Relaxed point defects in K2ZnSiTe4 (I-42m)

Each is one defect in a periodic cell, named by the atoms that it adds and removes. Nearby atoms may have rearranged, and its site needn't be the most stable one. Unless it was free, the lattice is the bulk crystal's, which may come from another functional.

Te in place of one K atom (K11Si6Te25Zn6, charge -1), relaxed in r2SCAN+rVV10:
48
Lattice="4.2439 4.2439 10.3365 -4.2439 -4.2439 10.3365 8.4879 -8.4879 0" pbc="T T T"
Te 5.629 -5.66 1.549
Te 2.834 -2.857 1.549
Zn 4.258 -4.261 3.352
Si 0.011 -0.08 3.537
Te 7.081 -7.076 5.073
Te 5.632 -2.776 5.102
Te 2.864 -5.535 5.236
Te 1.296 -1.427 5.275
K 8.436 -4.244 6.725
Si 4.273 -4.097 6.801
K 4.037 -8.478 6.856
K -0.025 -4.384 6.917
K 4.291 0.01 6.877
Zn 8.377 -8.374 6.977
Te 5.577 -5.571 8.367
Te 2.813 -2.78 8.461
Te 1.356 -7.108 8.691
Te 7.089 -1.396 8.68
Te 1.419 1.386 8.755
Te 7.06 -9.732 9.01
Te 4.769 -8.643 9.996
Zn 4.219 -4.262 10.241
K 8.429 -4.264 10.281
K 4.251 -0.032 10.337
Zn 12.66 -4.251 10.375
K 0.012 -4.24 10.364
Si 0.151 0.13 10.552
Te 1.498 -1.412 12.039
Te 2.856 -5.621 12.085
Te 5.613 -2.876 12.103
Te 7.31 -6.971 12.162
Te -2.863 -3 12.245
Te 2.846 2.826 12.254
K 4.326 -8.513 13.408
Si 4.218 -4.249 13.712
K -0.047 -4.312 13.787
K 8.516 -4.138 13.806
K 4.303 0.019 13.803
Zn 0.144 0.011 13.882
Te 5.595 -5.651 15.334
Te 2.844 -2.851 15.348
Te -1.367 -1.44 15.565
Te 1.415 1.358 15.781
Zn 4.229 -4.237 17.189
Si -0.049 -0.101 17.268
Te 6.977 -7.261 18.811
Te 1.368 -1.444 18.908
Si 4.241 -4.264 20.628

Te in place of one K atom (K11Si6Te25Zn6, charge -3), loosely relaxed in r2SCAN+rVV10:
48
Lattice="4.2439 4.2439 10.3365 -4.2439 -4.2439 10.3365 8.4879 -8.4879 0" pbc="T T T"
Si 4.248 -4.271 0.042
Te 2.795 -2.86 1.623
Te 5.458 -5.709 1.783
Si 0.093 -0.123 3.445
Zn 4.093 -4.278 3.479
Te 7.185 -7.18 5.047
Te 1.423 -1.571 5.074
Te 5.639 -2.864 5.201
Te 2.821 -5.605 5.404
K 8.663 -4.217 6.795
K 4.203 -0.02 6.841
K -0.124 -4.274 6.921
Si 4.296 -4.168 6.911
Zn 0.078 -0.122 6.884
K 4.394 -8.349 7.021
Te 5.752 -5.49 8.48
Te 2.854 -2.835 8.537
Te 1.282 -7.053 8.712
Te -1.341 -1.444 8.657
Te 1.403 1.397 8.676
Te 7.084 -1.405 8.756
Te 4.159 -8.652 10.276
Si 8.462 -8.478 10.269
K -0.077 -4.289 10.321
Zn 4.266 -4.281 10.345
Zn -4.209 -4.23 10.314
K 8.627 -4.182 10.311
K 4.242 0.022 10.314
Te 7.174 -7.007 11.896
Te 1.38 -1.413 11.863
Te 2.869 -5.627 12.178
Te -2.822 -2.978 12.181
Te 5.593 -2.853 12.212
Te 2.871 2.819 12.18
K 4.271 -8.562 13.545
Zn 8.446 -8.517 13.718
K 0.013 -4.324 13.734
Si 4.152 -4.2 13.81
K 4.125 -0.024 13.794
K 8.481 -4.326 13.861
Te -1.439 -1.597 15.328
Te 5.565 -5.57 15.436
Te 2.754 -2.798 15.404
Te 9.691 -7.203 15.648
Si 8.095 -8.554 17.24
Zn 4.137 -4.152 17.273
Te 1.249 -1.456 18.778
Te 7.326 -6.68 19.109

Te in place of one K atom (K11Si6Te25Zn6, charge +2, atomic moments summing to 0.6 μB), relaxed in r2SCAN+rVV10:
48
Lattice="4.2439 4.2439 10.3365 -4.2439 -4.2439 10.3365 8.4879 -8.4879 0" pbc="T T T"
Te 5.603 -5.658 1.628
Te 2.845 -2.794 1.615
Si 8.286 -8.422 3.374
Zn 4.156 -3.943 3.583
Te 1.35 -1.248 4.887
Te 6.964 -7.038 5.013
Te 2.921 -5.568 5.237
Te 5.673 -2.774 5.342
Zn 8.388 -8.455 6.815
K 0.07 -4.096 6.835
K 8.409 -4.36 6.86
Si 4.277 -4.226 6.927
K 4.184 -0.002 6.893
K 4.28 -8.531 6.96
Te 5.58 -5.689 8.534
Te 2.865 -2.838 8.526
Te 7.027 -9.859 8.724
Te 9.812 -7.15 8.667
Te 7.121 -1.381 8.741
Te 1.632 -7.24 8.934
Zn 4.171 4.012 10.206
Si 8.427 -8.48 10.329
K 8.387 -4.327 10.31
K 0.088 -4.244 10.289
K 4.218 -0.03 10.315
Si 8.424 0.016 10.344
Zn 4.277 -4.242 10.364
Te 3.737 -9.167 10.541
Te 7.011 -7.127 11.925
Te 1.363 -1.393 11.903
Te 5.412 -11.255 11.982
Te 11.243 -5.646 12.099
Te 5.694 -2.826 12.181
Te 2.917 -5.535 12.252
Zn 8.455 -8.478 13.725
K 4.214 -0.007 13.748
K 4.3 -8.339 13.823
K 8.435 -4.375 13.807
K 0.127 -4.131 13.806
Si 4.34 -4.192 13.861
Te 5.705 -5.65 15.461
Te 2.999 -2.82 15.537
Te -1.383 -1.43 15.569
Te 1.408 1.34 15.561
Si 0.089 -0.111 17.13
Zn 4.361 -4.305 17.289
Te 7.037 -7.299 18.714
Te 1.483 -1.459 18.799

Te in place of one K atom (K11Si6Te25Zn6, charge -2, atomic moments summing to 0.6 μB), loosely relaxed in r2SCAN+rVV10:
48
Lattice="4.2439 4.2439 10.3365 -4.2439 -4.2439 10.3365 8.4879 -8.4879 0" pbc="T T T"
Te 2.77 -2.848 1.658
Te 5.436 -5.742 1.817
Si 0.046 -0.045 3.412
Zn 4.072 -4.284 3.51
Te 7.146 -7.118 5.025
Te 1.399 -1.466 5.048
Te 5.606 -2.846 5.21
Te 2.813 -5.615 5.437
K 8.576 -4.21 6.77
K -0.039 -4.22 6.941
Si 4.288 -4.167 6.927
Zn 0.007 -0.061 6.869
K 4.207 -0.033 6.867
K 4.418 -8.444 6.954
Te 5.727 -5.507 8.491
Te 2.852 -2.826 8.55
Te -1.339 -1.428 8.701
Te 1.387 1.382 8.673
Te 1.37 -7.15 8.838
Te 7.077 -1.394 8.771
Te 3.921 -8.529 10.158
Si 8.479 -8.481 10.297
K 8.576 -4.208 10.299
K 4.236 0.012 10.335
K -0.027 -4.293 10.352
Zn 4.274 -4.269 10.365
Si 8.443 -0.065 10.457
Te 7.138 -7.051 11.905
Te 1.389 -1.412 11.894
Te -2.841 -2.933 12.115
Te 2.87 2.853 12.142
Te 2.865 -5.579 12.214
Te 5.609 -2.843 12.222
K 4.221 -8.512 13.477
Zn 8.459 -8.499 13.71
K 0.025 -4.256 13.768
K 8.452 -4.335 13.844
Si 4.182 -4.18 13.839
K 4.173 -0.022 13.804
Te 5.592 -5.597 15.436
Te -1.436 -1.52 15.408
Te 2.823 -2.803 15.49
Te 1.308 1.279 15.611
Si 8.324 -8.627 17.18
Zn 4.223 -4.22 17.304
Te 7.228 -6.98 18.819
Te 1.355 -1.488 18.789
Zn 0.023 0.004 20.596

Te in place of one Zn atom (K12Si6Te25Zn5, charge +2), relaxed in r2SCAN+rVV10:
48
Lattice="4.2439 4.2439 10.3365 -4.2439 -4.2439 10.3365 8.4879 -8.4879 0" pbc="T T T"
Te 5.65 -5.655 1.565
Te 2.848 -2.839 1.573
Zn 4.246 -4.256 3.424
Si 0.018 0.011 3.652
Te 7.072 -7.085 5.146
Te 1.405 -1.429 5.146
Te 2.868 -5.616 5.274
Te 5.621 -2.884 5.262
K 4.295 -8.426 6.877
K 8.416 -4.312 6.872
K 0.053 -4.201 6.883
Si 4.247 -4.247 6.901
K 4.188 -0.08 6.869
Zn -0.002 -0.009 6.97
Te 5.631 -5.637 8.522
Te 2.858 -2.859 8.518
Te 1.383 -7.109 8.693
Te 7.103 -1.387 8.708
Te 7.083 -9.888 8.785
Te 1.399 1.385 8.769
K 4.232 -8.382 10.339
K 0.106 -4.258 10.339
Zn 4.234 -4.258 10.348
K 8.396 -4.238 10.329
K 4.254 -0.098 10.333
Te 4.289 -12.668 10.35
Si 0.004 -0.004 10.372
Te 7.091 -7.076 11.953
Te 1.41 -1.409 11.956
Te 2.863 -5.624 12.196
Te 5.618 -2.874 12.177
Te 2.844 2.842 12.363
Te -2.772 -2.781 12.455
Zn -0.003 -0.008 13.714
K 4.151 -8.412 13.808
K 0.084 -4.343 13.81
Si 4.244 -4.243 13.807
K 8.41 -4.155 13.801
K 4.337 -0.076 13.802
Te 5.65 -5.658 15.424
Te 2.838 -2.832 15.426
Te -1.429 -1.439 15.487
Te 1.425 1.424 15.497
Si 8.478 -8.494 16.959
Zn 4.237 -4.253 17.214
Te 7.044 -7.067 18.531
Te 1.398 -1.44 18.552
Si 4.247 -4.244 20.64

Te in place of one Zn atom (K12Si6Te25Zn5, charge +1, atomic moments summing to 0.6 μB), loosely relaxed in r2SCAN+rVV10:
48
Lattice="4.2439 4.2439 10.3365 -4.2439 -4.2439 10.3365 8.4879 -8.4879 0" pbc="T T T"
Te 5.652 -5.649 1.597
Te 2.85 -2.844 1.605
Zn 4.241 -4.261 3.447
Si 0.004 -0.002 3.66
Te 7.075 -7.072 5.179
Te 1.416 -1.427 5.178
Te 2.867 -5.622 5.3
Te 5.617 -2.881 5.285
K 4.328 -8.43 6.87
K 8.432 -4.324 6.871
K 0.046 -4.177 6.877
Si 4.246 -4.247 6.927
K 4.164 -0.07 6.871
Zn 0.004 -0.005 6.968
Te 5.636 -5.635 8.55
Te 2.855 -2.86 8.549
Te 1.38 -7.111 8.713
Te 7.104 -1.386 8.733
Te 7.08 -9.891 8.765
Te 1.412 1.397 8.759
Si 0.004 -8.488 10.335
K 4.236 -8.469 10.346
K 0.004 -4.253 10.346
K 8.502 -4.242 10.342
Si 0.003 -0.001 10.343
K 4.252 -0.007 10.348
Zn 4.234 -4.259 10.361
Te 7.085 -7.069 11.912
Te 1.413 -1.42 11.909
Te 2.854 -5.626 12.198
Te 5.626 -2.874 12.178
Te 5.684 -11.286 12.517
Te 2.817 2.804 12.501
Zn 0 -0.008 13.674
K 4.166 -8.426 13.812
K 0.058 -4.329 13.813
Si 4.246 -4.244 13.803
K 8.431 -4.165 13.807
K 4.33 -0.068 13.809
Te 7.061 -9.913 15.428
Te 5.646 -5.653 15.425
Te 2.844 -2.838 15.425
Te 1.425 1.427 15.422
Si -0.001 0.001 16.926
Zn 4.234 -4.257 17.227
Te 7.032 -7.021 18.475
Te 1.427 -1.47 18.502
Te 8.53 -8.423 20.504

Te in place of one Si atom (K12Si5Te25Zn6, charge +2), relaxed in r2SCAN+rVV10:
48
Lattice="4.2439 4.2439 10.3365 -4.2439 -4.2439 10.3365 8.4879 -8.4879 0" pbc="T T T"
Te 5.621 -5.649 1.552
Te 2.808 -2.819 1.555
Zn 4.21 -4.247 3.342
Te 0.127 0.009 3.422
Te 5.637 -2.868 5.142
Te 2.841 -5.647 5.18
Te 7.048 -7.119 5.331
Te 1.56 -1.661 5.746
Si 4.22 -4.219 6.717
K 4.147 -8.537 6.881
K -0.144 -4.459 6.91
K 8.47 -4.119 6.861
K 4.45 0.059 6.865
Zn 0.381 0.34 6.863
Te 2.745 -2.731 8.17
Te 5.597 -5.613 8.371
Te 1.349 -7.123 8.659
Te 7.08 -1.385 8.701
Te 9.855 -7.116 8.991
Te -1.495 -1.499 9.115
K 4.123 -8.338 10.295
K 0.227 -4.297 10.324
K 8.402 -4.19 10.307
K 4.237 -0.141 10.336
Si 8.454 -8.506 10.569
Zn 4.636 -4.671 10.595
Te 5.838 -11.077 11.545
Te 11.292 -5.589 11.954
Te 7.049 -7.042 12.063
Te 1.396 -1.404 12.106
Te 2.844 -5.652 12.203
Te 5.625 -2.864 12.172
K 4.249 -8.612 13.742
K -0.166 -4.251 13.774
K 8.532 -4.251 13.782
Si 4.233 -4.243 13.806
K 4.238 0.135 13.811
Zn 8.435 -8.502 13.87
Te 2.82 -2.843 15.349
Te 5.622 -5.646 15.381
Te 9.844 -7.115 15.641
Te 7.018 -9.928 15.655
Si 8.433 -8.507 17.227
Zn 4.197 -4.259 17.173
Te 7.009 -7.065 18.755
Te 1.328 -1.412 18.837
Zn 8.442 -8.401 20.526
Si 4.218 -4.235 20.637

Te in place of one Si atom (K12Si5Te25Zn6, charge +1, atomic moments summing to 0.6 μB), relaxed in r2SCAN+rVV10:
48
Lattice="4.2439 4.2439 10.3365 -4.2439 -4.2439 10.3365 8.4879 -8.4879 0" pbc="T T T"
Te 5.629 -5.66 1.579
Te 2.848 -2.838 1.58
Zn 4.224 -4.265 3.387
Te 0.047 0.008 3.443
Te 2.847 -5.647 5.228
Te 5.644 -2.87 5.198
Te 6.98 -6.998 5.479
Te 1.533 -1.537 5.53
Si 4.249 -4.247 6.781
K 4.135 -8.537 6.892
K -0.052 -4.359 6.9
K 8.515 -4.141 6.889
K 4.364 0.039 6.891
Zn 0.019 0 7.041
Te 5.628 -5.645 8.4
Te 2.859 -2.852 8.39
Te 1.364 -7.13 8.67
Te 7.1 -1.378 8.692
Te 7.083 -9.884 8.919
Te 9.873 -7.096 8.888
K 4.204 -8.367 10.31
K 0.138 -4.269 10.305
Zn 4.275 -4.269 10.344
K 8.362 -4.229 10.307
K 4.258 -0.112 10.312
Si 8.488 -8.483 10.491
Te -2.731 -2.73 11.795
Te 11.25 -5.703 11.89
Te 7.077 -7.066 12.037
Te 1.419 -1.403 12.04
Te 2.859 -5.624 12.147
Te 5.628 -2.869 12.15
K 4.215 -8.586 13.778
Zn 8.482 -8.489 13.835
K -0.091 -4.271 13.785
Si 4.239 -4.246 13.765
K 8.55 -4.224 13.79
K 4.282 0.081 13.791
Te 2.837 -2.842 15.348
Te 5.632 -5.653 15.354
Te 7.078 -9.888 15.636
Te 1.399 1.394 15.633
Si 8.48 -8.486 17.222
Zn 4.221 -4.259 17.157
Te 7.061 -7.075 18.796
Te 1.39 -1.403 18.815
Zn 8.464 -8.464 20.557
Si 4.239 -4.248 20.642

K in place of one Te atom (K13Si6Te23Zn6, charge +1), relaxed in r2SCAN+rVV10:
48
Lattice="4.2439 4.2439 10.3365 -4.2439 -4.2439 10.3365 8.4879 -8.4879 0" pbc="T T T"
Te 5.726 -5.585 1.602
Te 2.913 -2.767 1.599
Zn 4.302 -4.196 3.441
Si 0.305 0.284 3.503
Te 7.093 -7.081 5.149
Te 1.402 -1.419 5.16
Te 2.915 -5.574 5.283
Te 5.673 -2.827 5.28
Zn -0.046 -0.049 6.834
K 4.269 -8.478 6.907
K 0.009 -4.232 6.907
Si 4.29 -4.199 6.901
K 8.467 -4.222 6.915
K 4.272 -0.025 6.912
Te 5.673 -5.584 8.533
Te 2.91 -2.809 8.532
Te 1.402 -7.105 8.639
Te 7.131 -1.359 8.776
Te -1.317 -1.316 8.819
Te 1.396 1.385 8.79
Zn 11.69 -5.276 9.758
Si 0.062 -8.434 10.328
K 4.196 -8.132 10.312
K 0.353 -4.297 10.302
Zn 4.301 -4.186 10.375
K 8.397 -4.216 10.427
K 4.278 -0.095 10.425
Si 0.035 0.032 10.482
K 5.317 -11.643 10.914
Te 1.382 -1.424 12.048
Te 7.074 -7.108 12.054
Te 2.912 -5.568 12.246
Te 5.679 -2.818 12.225
Te 11.432 -5.542 12.331
Si 4.301 -4.191 13.846
K 8.553 -4.207 13.834
K 4.288 0.061 13.826
K 4.221 -8.517 13.865
K -0.038 -4.265 13.862
Zn 0.009 -0.005 13.869
Te 5.667 -5.634 15.424
Te 2.863 -2.819 15.424
Te -1.42 -1.42 15.637
Te 1.391 1.38 15.683
Zn 4.21 -4.282 17.212
Si -0.018 -0.021 17.22
Te 7.045 -7.145 18.843
Te 1.333 -1.449 18.85

K in place of one Te atom (K13Si6Te23Zn6, charge +3), relaxed in r2SCAN+rVV10:
48
Lattice="4.2439 4.2439 10.3365 -4.2439 -4.2439 10.3365 8.4879 -8.4879 0" pbc="T T T"
Te 5.738 -5.571 1.587
Te 2.925 -2.744 1.579
Zn 4.296 -4.19 3.417
Si -0.743 -0.756 4.15
Te 7.09 -7.082 5.144
Te 1.409 -1.428 5.147
Te 5.683 -2.815 5.247
Te 2.922 -5.559 5.252
K 4.229 -8.426 6.874
K 0.056 -4.273 6.876
Si 4.305 -4.187 6.862
K 8.572 -4.05 6.932
K 4.443 0.083 6.929
Zn 0.028 0.011 6.961
Te 5.719 -5.56 8.459
Te 2.94 -2.765 8.459
Te 1.435 -7.069 8.619
Te 7.17 -1.316 8.74
Te -1.324 -1.324 8.814
Te 1.439 1.412 8.812
Zn 11.746 -5.222 9.614
K 0.378 -4.254 10.246
Si 0.094 -8.399 10.297
K 4.239 -8.114 10.256
Zn 4.331 -4.164 10.301
K 8.345 -4.179 10.377
K 4.311 -0.145 10.38
Si 0.032 0.025 10.484
K -3.258 -3.268 11.455
Te 7.064 -7.096 12.023
Te 1.385 -1.438 12.029
Te 2.948 -5.537 12.169
Te 5.692 -2.803 12.151
Te 11.202 -5.764 12.253
K 4.195 -8.355 13.84
K 0.127 -4.301 13.847
Si 4.324 -4.169 13.788
K 8.433 -4.086 13.774
K 4.399 -0.059 13.769
Zn 0.031 0.029 13.769
Te 5.707 -5.591 15.376
Te 2.906 -2.785 15.379
Te 1.481 1.468 15.528
Te 7.235 -9.737 15.711
Zn 4.263 -4.235 17.178
Si 8.617 -8.353 17.33
Te 7.162 -7.026 18.959
Te 1.449 -1.326 18.96

K in place of one Te atom (K13Si6Te23Zn6, charge -1), relaxed in r2SCAN+rVV10:
48
Lattice="4.2439 4.2439 10.3365 -4.2439 -4.2439 10.3365 8.4879 -8.4879 0" pbc="T T T"
Te 5.691 -5.572 1.687
Te 2.925 -2.803 1.686
Si 0.128 0.12 3.421
Zn 4.301 -4.195 3.527
Te 7.021 -7.11 5.125
Te 1.357 -1.479 5.136
Te 2.905 -5.574 5.36
Te 5.703 -2.8 5.363
Zn 8.557 -8.407 6.809
K 8.825 -4.333 6.836
K 4.15 0.317 6.837
K 4.331 -8.588 6.903
K -0.106 -4.157 6.904
Si 4.308 -4.185 6.938
Te 5.732 -5.552 8.536
Te 2.944 -2.758 8.537
Te 1.396 -7.106 8.644
Te 7.197 -9.77 8.709
Te 1.48 1.478 8.743
Te 7.142 -1.35 8.775
Zn 3.535 3.521 10.079
K 4.193 -8.129 10.264
K 0.35 -4.301 10.253
Zn 4.367 -4.13 10.342
Si 0.059 -8.437 10.362
K 8.512 -4.178 10.396
K 4.308 0.008 10.394
Si 0.079 0.075 10.358
K -2.668 -2.667 11.383
Te 7.08 -7.081 11.909
Te 1.403 -1.422 11.904
Te 2.95 -5.531 12.19
Te 5.702 -2.792 12.248
Te 2.719 2.714 12.35
K 4.071 -8.411 13.835
K 0.077 -4.431 13.836
K 8.521 -4.293 13.847
Si 4.307 -4.182 13.845
Zn -0.143 -0.15 13.829
K 4.197 0.026 13.845
Te -1.818 -1.83 14.756
Te 5.67 -5.633 15.42
Te 2.858 -2.818 15.423
Te 1.191 1.186 15.661
Zn 4.21 -4.28 17.215
Si 8.253 -8.72 17.363
Te 1.507 -1.314 19.149
Te 7.207 -6.977 19.166

K in place of one Te atom (K13Si6Te23Zn6, charge -3), relaxed in r2SCAN+rVV10:
48
Lattice="4.2439 4.2439 10.3365 -4.2439 -4.2439 10.3365 8.4879 -8.4879 0" pbc="T T T"
Si 4.266 -4.223 0.075
Te 5.659 -5.624 1.716
Te 2.87 -2.832 1.723
Si 0.174 0.157 3.342
Zn 4.248 -4.246 3.531
Te 7.052 -7.12 5.064
Te 1.361 -1.46 5.066
Te 2.87 -5.616 5.387
Te 5.666 -2.843 5.358
K 8.7 -4.226 6.828
Zn 0.194 0.19 6.841
K 4.272 0.185 6.84
K 4.494 -8.662 6.91
K -0.188 -4.007 6.91
Si 4.278 -4.219 6.961
Te 1.793 1.775 8.34
Te 5.708 -5.585 8.565
Te 2.907 -2.784 8.556
Te 1.368 -7.134 8.71
Te -1.112 -1.113 8.74
Te 7.099 -1.391 8.846
Zn 3.486 3.463 9.909
K 0.308 -4.311 10.244
K 4.172 -8.185 10.256
K 8.536 -4.352 10.381
Zn 4.321 -4.164 10.37
K 4.138 0.03 10.387
Si 8.823 -8.145 10.502
K 6.024 -10.948 11.435
Te 6.832 -7.07 12.071
Te 1.393 -1.643 12.065
Te 2.906 -5.571 12.206
Te 5.663 -2.831 12.27
Te 2.747 2.747 12.281
Zn 8.333 -8.62 13.694
K 8.486 -4.396 13.836
K 4.082 -0.007 13.833
K 4.078 -8.423 13.854
K 0.058 -4.419 13.857
Si 4.264 -4.219 13.882
Te -1.773 -1.774 14.85
Te 5.647 -5.62 15.507
Te 2.851 -2.839 15.498
Te 9.683 -7.287 15.551
Si -0.263 -0.306 17.228
Zn 4.182 -4.293 17.278
Te 7.199 -6.957 19.089
Te 1.558 -1.331 19.121

K in place of one Te atom (K13Si6Te23Zn6, charge +2, atomic moments summing to 0.5 μB), relaxed in r2SCAN+rVV10:
48
Lattice="4.2439 4.2439 10.3365 -4.2439 -4.2439 10.3365 8.4879 -8.4879 0" pbc="T T T"
Te 5.724 -5.591 1.598
Te 2.903 -2.765 1.592
Zn 4.297 -4.193 3.426
Si 0.005 -0.005 3.634
Te 7.086 -7.05 5.155
Te 1.431 -1.418 5.16
Te 2.913 -5.571 5.265
Te 5.67 -2.825 5.267
K 4.224 -8.485 6.908
K 0.002 -4.28 6.912
Si 4.29 -4.2 6.88
K 8.496 -4.155 6.927
Zn -0.012 -0.012 6.875
K 4.335 0.004 6.923
Te 5.685 -5.585 8.492
Te 2.909 -2.8 8.492
Te 1.407 -7.098 8.634
Te 7.178 -9.796 8.798
Te 7.139 -1.347 8.773
Te 1.408 1.386 8.801
Zn 11.701 -5.267 9.704
Si 0.069 -8.424 10.322
K 4.204 -8.113 10.294
K 0.374 -4.288 10.284
Zn 4.313 -4.174 10.351
K 8.363 -4.2 10.411
K 4.293 -0.132 10.412
Si 0.034 0.027 10.489
K -3.157 -3.157 11.033
Te 7.075 -7.109 12.055
Te 1.379 -1.426 12.055
Te 2.926 -5.555 12.213
Te 5.686 -2.816 12.203
Te 11.354 -5.618 12.306
Si 4.308 -4.186 13.828
K 8.505 -4.184 13.829
K 4.311 0.011 13.822
K 4.21 -8.415 13.865
K 0.066 -4.282 13.866
Zn 0.01 0 13.874
Te 5.678 -5.617 15.413
Te 2.88 -2.813 15.413
Te 7.072 -9.897 15.653
Te 1.402 1.386 15.687
Zn 4.22 -4.273 17.208
Si -0.005 -0.006 17.232
Te 7.075 -7.131 18.883
Te 1.35 -1.419 18.885

K in place of one Zn atom (K13Si6Te24Zn5, charge -1), loosely relaxed in r2SCAN+rVV10:
48
Lattice="4.2439 4.2439 10.3365 -4.2439 -4.2439 10.3365 8.4879 -8.4879 0" pbc="T T T"
Si 4.246 -4.241 0.016
Te 5.638 -5.639 1.646
Te 2.847 -2.847 1.644
Si 8.487 -8.484 3.537
Zn 4.23 -4.255 3.466
Te 7.08 -7.066 5.13
Te 1.411 -1.417 5.122
Te 2.856 -5.626 5.316
Te 5.625 -2.872 5.289
K 4.311 -8.469 6.854
K 8.47 -4.29 6.857
K 0.016 -4.185 6.856
Si 4.25 -4.243 6.92
Zn -0.003 -0.007 6.89
K 4.187 -0.029 6.85
Te 5.646 -5.644 8.523
Te 2.851 -2.848 8.524
Te 1.38 -7.123 8.716
Te -1.388 -1.388 8.73
Te 7.116 -1.372 8.727
Te 1.397 1.388 8.714
K 4.234 -8.578 10.335
K -0.085 -4.262 10.33
Zn 4.245 -4.251 10.316
K 8.585 -4.232 10.331
Si 0.008 0.004 10.33
K 4.256 0.08 10.333
K 4.246 4.223 10.332
Te 7.095 -7.083 11.918
Te 1.402 -1.404 11.918
Te 2.846 -5.637 12.105
Te 5.647 -2.858 12.095
Te 11.197 -5.768 12.59
Te -2.719 -2.721 12.569
Si 4.247 -4.245 13.714
K 4.218 -8.427 13.81
K 0.057 -4.279 13.813
K 8.428 -4.204 13.817
K 4.279 -0.062 13.809
Zn -0.005 -0.007 13.773
Te 5.626 -5.624 15.359
Te 2.872 -2.861 15.357
Te 7.095 -9.872 15.568
Te 1.382 1.374 15.561
Zn 4.243 -4.246 17.186
Si 0.001 -0.006 17.189
Te 6.942 -6.928 18.476
Te 1.558 -1.572 18.466

Zn in place of one Te atom (K12Si6Te23Zn7, charge +2), loosely relaxed in r2SCAN+rVV10:
48
Lattice="4.2439 4.2439 10.3365 -4.2439 -4.2439 10.3365 8.4879 -8.4879 0" pbc="T T T"
Te 5.698 -5.592 1.616
Te 2.917 -2.78 1.622
Si 0.088 0.082 3.108
Zn 4.316 -4.187 3.451
Te 7.223 -7.015 4.839
Te 1.466 -1.272 4.848
Te 2.925 -5.56 5.284
Te 5.694 -2.796 5.261
Zn 8.333 -8.631 6.622
K 4.249 -8.418 6.917
K 0.078 -4.246 6.915
Si 4.315 -4.174 6.876
K 8.532 -4.108 6.935
K 4.378 0.042 6.935
Te 5.706 -5.588 8.468
Te 2.91 -2.786 8.479
Te 1.437 -7.055 8.701
Te 1.332 1.327 8.669
Te 7.177 -9.794 8.758
Te 7.168 -1.314 8.75
Zn 3.011 3 9.772
Si 0.073 -8.416 10.337
K 4.288 -8.248 10.346
K 0.238 -4.197 10.34
Zn 4.298 -4.213 10.327
K 8.322 -4.197 10.418
K 4.295 -0.176 10.422
Si 0.024 0.021 10.464
Zn -3.768 -3.784 11.001
Te 7.116 -7.103 12.076
Te 1.39 -1.385 12.066
Te 2.915 -5.568 12.208
Te 5.663 -2.836 12.202
Te 11.175 -5.793 12.34
K 4.312 -8.415 13.805
K 0.067 -4.172 13.808
Si 4.29 -4.198 13.834
K 8.486 -4.138 13.842
K 4.357 -0.006 13.834
Zn 0.051 0.032 13.949
Te 5.7 -5.601 15.427
Te 2.892 -2.783 15.429
Te 1.449 1.438 15.786
Te -1.305 -1.306 15.863
Zn 4.287 -4.201 17.23
Si 0.103 0.1 17.437
Te 7.237 -7.101 19.244
Te 1.39 -1.265 19.241

Zn in place of one Te atom (K12Si6Te23Zn7, charge +4), loosely relaxed in r2SCAN+rVV10:
48
Lattice="4.2439 4.2439 10.3365 -4.2439 -4.2439 10.3365 8.4879 -8.4879 0" pbc="T T T"
Zn 1.092 -1.4 0.679
Te 5.656 -5.531 1.552
Te 2.991 -2.739 1.69
Zn 4.451 -4.396 3.577
Si 8.301 -8.659 3.947
Te 7.119 -6.932 5.177
Te 5.676 -2.799 5.245
Te 1.507 -1.355 5.223
Te 2.886 -5.582 5.285
K 4.219 -8.397 6.914
K 0.022 -4.247 6.89
Si 4.293 -4.18 6.863
K 8.528 -3.973 6.925
K 4.373 0.051 6.886
Zn 8.472 -8.413 6.97
Te 2.867 -2.793 8.417
Te 5.694 -5.558 8.455
Te 1.42 -6.994 8.661
Te 7.097 -1.234 8.718
Te 7.204 -9.72 8.827
Te 9.931 -7.042 8.828
Zn 11.595 -5.084 9.399
Si 0.057 -8.367 10.238
K 4.303 -8.223 10.328
Zn 4.273 -4.192 10.32
K 0.268 -4.1 10.301
K 8.286 -4.11 10.339
K 4.179 -0.314 10.331
Si 8.525 -8.382 10.545
Te 7.126 -6.96 12.073
Te 1.391 -1.317 12.118
Te 2.885 -5.537 12.165
Te 11.519 -5.44 12.24
Te 5.648 -2.8 12.152
K 4.3 -8.355 13.784
Si 4.268 -4.161 13.782
K 0.07 -4.129 13.818
K 8.445 -4.108 13.799
K 4.336 0.002 13.8
Zn 8.502 -8.357 13.892
Te 5.658 -5.541 15.399
Te 2.866 -2.747 15.368
Te 7.107 -9.745 15.72
Te 9.949 -6.964 15.685
Si 8.456 -8.246 17.223
Zn 4.247 -4.143 17.182
Te 1.407 -1.351 18.78
Te 7.105 -6.917 18.917

Zn in place of one Te atom (K12Si6Te23Zn7, charge -2), relaxed in r2SCAN+rVV10:
48
Lattice="4.2439 4.2439 10.3365 -4.2439 -4.2439 10.3365 8.4879 -8.4879 0" pbc="T T T"
Te 5.653 -5.612 1.696
Te 2.887 -2.831 1.711
Zn 4.281 -4.219 3.532
Si -0.004 -0.041 3.475
Te 6.975 -7.133 5.105
Te 1.355 -1.546 5.133
Te 2.873 -5.605 5.34
Te 5.674 -2.832 5.39
K 8.813 -4.417 6.751
Zn -0.009 -0.01 6.827
K 4.085 0.314 6.773
K 4.285 -8.543 6.896
K -0.07 -4.216 6.908
Si 4.258 -4.229 6.953
Te 5.688 -5.593 8.548
Te 2.893 -2.792 8.541
Te 1.416 1.415 8.644
Te 7.11 -9.858 8.7
Te 1.41 -7.072 8.753
Te 7.14 -1.334 8.766
K 4.305 -8.532 10.335
Si 8.519 -8.45 10.261
K -0.044 -4.171 10.344
K 8.624 -4.173 10.297
Zn 4.345 -4.134 10.332
K 4.308 0.142 10.311
Zn 4.501 -12.428 10.429
Si 0.037 -8.447 10.389
Te 7.12 -7.009 11.803
Te 1.464 -1.359 11.811
Te 11.36 -5.611 12.105
Te 2.922 -5.548 12.126
Te 5.681 -2.804 12.232
Zn 5.576 -11.36 12.379
Zn 8.433 -8.516 13.681
K 4.016 -8.351 13.78
K 0.117 -4.474 13.801
K 8.559 -4.408 13.781
Si 4.27 -4.208 13.812
K 4.071 0.072 13.787
Te 6.706 -10.254 14.493
Te 5.642 -5.636 15.425
Te 2.843 -2.838 15.426
Te 1.182 1.181 15.637
Zn 4.259 -4.221 17.255
Si 8.225 -8.747 17.357
Te 7.1 -6.945 18.952
Te 1.517 -1.367 18.98
